Relaxed surfaces of CoGeGa (P4/nmm)

Miller indices refer to the conventional cell with roughly a = 3.9 Å, c = 5.5 Å. A slab's termination, or an adsorbate's site, needn't be the most stable one. Unless it was free, the lattice is the bulk crystal's, which may come from another functional.

A (111) slab with C added as an adsorbate (1 C, 12 Co, 12 Ga and 12 Ge atoms, net moment 0.6 μB), relaxed in RPBE with the first 20 atoms held:
37
Lattice="5.6951 0 0 0 12.4999 0 0 0 20.2945" pbc="T T F"
Ge 2.848 0.589 5.845
Ge 0 6.839 5.845
Ga 0 0.677 6.039
Ga 2.848 6.927 6.039
Co 1.376 5.058 6.547
Co 4.319 5.058 6.547
Co 1.472 11.308 6.547
Co 4.223 11.308 6.547
Ga 2.848 3.087 6.562
Ga 0 9.337 6.562
Ge 0 3.109 6.816
Ge 2.848 9.359 6.816
Ge 2.848 5.517 8.445
Ge 0 11.767 8.445
Ga 0 5.698 8.505
Ga 2.848 11.948 8.505
Co 1.4 3.655 8.897
Co 4.295 3.655 8.897
Co 1.448 9.905 8.897
Co 4.247 9.905 8.897
Ga 0 1.607 9.3
Ge 2.848 1.804 9.26
Ga 2.847 7.84 9.348
Ge 0 8.042 9.36
Ge 0 4.256 10.943
Ge 2.847 10.425 10.924
Ga 2.848 4.507 11.019
Ga 0 10.512 11.194
Co 1.454 8.531 11.278
Co 4.241 8.531 11.278
Co 1.46 2.364 11.351
Co 4.235 2.364 11.351
Ga 2.847 0.328 11.667
Ga 0 6.659 11.79
Ge 0 0.518 11.887
Ge 2.847 6.796 12.11
C 2.848 2.744 12.347

A (111) slab with C added as an adsorbate (1 C, 12 Co, 12 Ga and 12 Ge atoms, net moment 0.3 μB), relaxed in RPBE with the first 20 atoms held:
37
Lattice="5.6951 0 0 0 12.4999 0 0 0 20.2945" pbc="T T F"
Ge 2.848 0.589 5.845
Ge 0 6.839 5.845
Ga 0 0.677 6.039
Ga 2.848 6.927 6.039
Co 1.376 5.058 6.547
Co 4.319 5.058 6.547
Co 1.472 11.308 6.547
Co 4.223 11.308 6.547
Ga 2.848 3.087 6.562
Ga 0 9.337 6.562
Ge 0 3.109 6.816
Ge 2.848 9.359 6.816
Ge 2.848 5.517 8.445
Ge 0 11.767 8.445
Ga 0 5.698 8.505
Ga 2.848 11.948 8.505
Co 1.4 3.655 8.897
Co 4.295 3.655 8.897
Co 1.448 9.905 8.897
Co 4.247 9.905 8.897
Ge 2.848 1.795 9.26
Ga 2.848 7.857 9.307
Ga 0 1.59 9.367
Ge 0 8.037 9.364
Ge 0 4.356 10.89
Ge 2.848 10.459 10.941
Ga 0 10.514 11.115
Ga 2.848 4.308 11.219
Co 1.366 2.368 11.314
Co 4.329 2.368 11.314
Co 1.47 8.523 11.256
Co 4.225 8.523 11.256
Ga 2.848 0.425 11.653
Ga 0 6.707 11.863
Ge 2.848 6.761 12
C 0 2.378 12.451
Ge 0 0.36 12.601

A (111) slab with C added as an adsorbate (1 C, 12 Co, 12 Ga and 12 Ge atoms, net moment 1 μB), relaxed in RPBE with the first 20 atoms held:
37
Lattice="5.6951 0 0 0 12.4999 0 0 0 20.2945" pbc="T T F"
Ge 2.848 0.589 5.845
Ge 0 6.839 5.845
Ga 0 0.677 6.039
Ga 2.848 6.927 6.039
Co 1.376 5.058 6.547
Co 4.319 5.058 6.547
Co 1.472 11.308 6.547
Co 4.223 11.308 6.547
Ga 2.848 3.087 6.562
Ga 0 9.337 6.562
Ge 0 3.109 6.816
Ge 2.848 9.359 6.816
Ge 2.848 5.517 8.445
Ge 0 11.767 8.445
Ga 0 5.698 8.505
Ga 2.848 11.948 8.505
Co 1.4 3.655 8.897
Co 4.295 3.655 8.897
Co 1.448 9.905 8.897
Co 4.247 9.905 8.897
Ga 0.028 1.607 9.335
Ga 2.847 7.859 9.291
Ge 0 8.041 9.337
Ge 2.835 1.767 9.417
Ge 0.006 4.239 10.957
Ge 2.855 10.471 10.961
Ga 0.002 10.472 11.135
Co 4.321 2.284 11.198
Ga 2.848 4.276 11.187
Co 1.474 8.522 11.237
Co 4.224 8.496 11.236
Co 1.392 2.33 11.334
Ga 0.012 6.654 11.771
Ge 2.836 6.743 11.98
Ga 2.985 0.331 12.059
Ge 5.534 0.372 12.055
C 1.4 1.222 12.765

A (111) slab (12 Co, 12 Ga and 12 Ge atoms), relaxed in RPBE with the first 20 atoms held:
36
Lattice="5.6951 0 0 0 12.4999 0 0 0 20.2945" pbc="T T F"
Ge 2.848 0.589 5.845
Ge 0 6.839 5.845
Ga 0 0.677 6.039
Ga 2.848 6.927 6.039
Co 1.376 5.058 6.547
Co 4.319 5.058 6.547
Co 1.472 11.308 6.547
Co 4.223 11.308 6.547
Ga 2.848 3.087 6.562
Ga 0 9.337 6.562
Ge 0 3.109 6.816
Ge 2.848 9.359 6.816
Ge 2.848 5.517 8.445
Ge 0 11.767 8.445
Ga 0 5.698 8.505
Ga 2.848 11.948 8.505
Co 1.4 3.655 8.897
Co 4.295 3.655 8.897
Co 1.448 9.905 8.897
Co 4.247 9.905 8.897
Ga 0 1.61 9.289
Ge 2.848 1.793 9.346
Ga 2.848 7.859 9.29
Ge 0 8.044 9.345
Ge 0 4.208 10.977
Ge 2.848 10.458 10.976
Co 1.375 2.258 11.244
Co 4.32 2.258 11.244
Ga 2.848 4.227 11.25
Co 1.473 8.507 11.244
Co 4.222 8.507 11.244
Ga 0 10.478 11.249
Ga 2.848 0.39 11.753
Ga 0 6.64 11.754
Ge 0 0.479 11.957
Ge 2.848 6.73 11.96

A (111) slab with CH3 added as an adsorbate (1 C, 12 Co, 12 Ga, 12 Ge and 3 H atoms, net moment 0.6 μB), relaxed in RPBE with the first 20 atoms held:
40
Lattice="5.6951 0 0 0 12.4999 0 0 0 20.2945" pbc="T T F"
Ge 2.848 0.589 5.845
Ge 0 6.839 5.845
Ga 0 0.677 6.039
Ga 2.848 6.927 6.039
Co 1.376 5.058 6.547
Co 4.319 5.058 6.547
Co 1.472 11.308 6.547
Co 4.223 11.308 6.547
Ga 2.848 3.087 6.562
Ga 0 9.337 6.562
Ge 0 3.109 6.816
Ge 2.848 9.359 6.816
Ge 2.848 5.517 8.445
Ge 0 11.767 8.445
Ga 0 5.698 8.505
Ga 2.848 11.948 8.505
Co 1.4 3.655 8.897
Co 4.295 3.655 8.897
Co 1.448 9.905 8.897
Co 4.247 9.905 8.897
Ga 0 1.612 9.287
Ge 2.848 1.793 9.345
Ga 2.848 7.869 9.288
Ge 0 8.046 9.341
Ge 0 4.182 10.97
Ge 2.848 10.422 10.987
Co 1.387 2.244 11.243
Co 4.308 2.244 11.243
Ga 2.847 4.278 11.229
Co 1.484 8.465 11.244
Co 4.211 8.465 11.244
Ga 0 10.439 11.2
Ga 0 6.619 11.739
Ga 2.847 0.366 11.762
Ge 0 0.456 11.925
Ge 2.848 6.708 12.243
C 2.848 6.405 14.249
H 1.955 5.838 14.542
H 3.741 5.837 14.541
H 2.849 7.378 14.756

A (111) slab with CH3 added as an adsorbate (1 C, 12 Co, 12 Ga, 12 Ge and 3 H atoms), relaxed in RPBE with the first 20 atoms held:
40
Lattice="5.6951 0 0 0 12.4999 0 0 0 20.2945" pbc="T T F"
Ge 2.848 0.589 5.845
Ge 0 6.839 5.845
Ga 0 0.677 6.039
Ga 2.848 6.927 6.039
Co 1.376 5.058 6.547
Co 4.319 5.058 6.547
Co 1.472 11.308 6.547
Co 4.223 11.308 6.547
Ga 2.848 3.087 6.562
Ga 0 9.337 6.562
Ge 0 3.109 6.816
Ge 2.848 9.359 6.816
Ge 2.848 5.517 8.445
Ge 0 11.767 8.445
Ga 0 5.698 8.505
Ga 2.848 11.948 8.505
Co 1.4 3.655 8.897
Co 4.295 3.655 8.897
Co 1.448 9.905 8.897
Co 4.247 9.905 8.897
Ga 0 1.621 9.291
Ge 2.848 1.791 9.34
Ga 2.848 7.879 9.268
Ge 0 8.011 9.393
Ge 0 4.286 10.984
Ge 2.848 10.423 10.984
Co 1.375 2.266 11.234
Co 4.32 2.266 11.234
Ga 2.847 4.237 11.164
Co 1.435 8.494 11.243
Co 4.26 8.494 11.243
Ga 0 10.496 11.225
Ga 2.847 0.387 11.766
Ge 2.848 6.728 11.815
Ge 0 0.489 11.947
Ga 0 6.762 12.372
C 0.001 6.119 14.29
H 0.89 5.506 14.49
H 4.799 5.519 14.495
H 0.009 6.995 14.955

A (111) slab with CH3 added as an adsorbate (1 C, 12 Co, 12 Ga, 12 Ge and 3 H atoms, net moment 0.6 μB), relaxed in RPBE with the first 20 atoms held:
40
Lattice="5.6951 0 0 0 12.4999 0 0 0 20.2945" pbc="T T F"
Ge 2.848 0.589 5.845
Ge 0 6.839 5.845
Ga 0 0.677 6.039
Ga 2.848 6.927 6.039
Co 1.376 5.058 6.547
Co 4.319 5.058 6.547
Co 1.472 11.308 6.547
Co 4.223 11.308 6.547
Ga 2.848 3.087 6.562
Ga 0 9.337 6.562
Ge 0 3.109 6.816
Ge 2.848 9.359 6.816
Ge 2.848 5.517 8.445
Ge 0 11.767 8.445
Ga 0 5.698 8.505
Ga 2.848 11.948 8.505
Co 1.4 3.655 8.897
Co 4.295 3.655 8.897
Co 1.448 9.905 8.897
Co 4.247 9.905 8.897
Ga 5.65 1.632 9.291
Ga 2.845 7.857 9.293
Ge 5.694 8.038 9.347
Ge 2.872 1.796 9.351
Ge 5.693 4.214 10.964
Ge 2.839 10.446 10.967
Ga 2.82 4.28 11.143
Co 1.386 2.245 11.187
Co 1.467 8.492 11.246
Co 4.221 8.509 11.243
Ga 0.002 10.461 11.204
Co 4.282 2.378 11.491
Ga 2.848 0.386 11.722
Ge 5.692 0.472 11.806
Ga 5.687 6.642 11.776
Ge 2.85 6.73 11.969
C 4.202 2.919 13.484
H 4.169 4.009 13.632
H 3.312 2.482 13.954
H 5.105 2.538 13.979
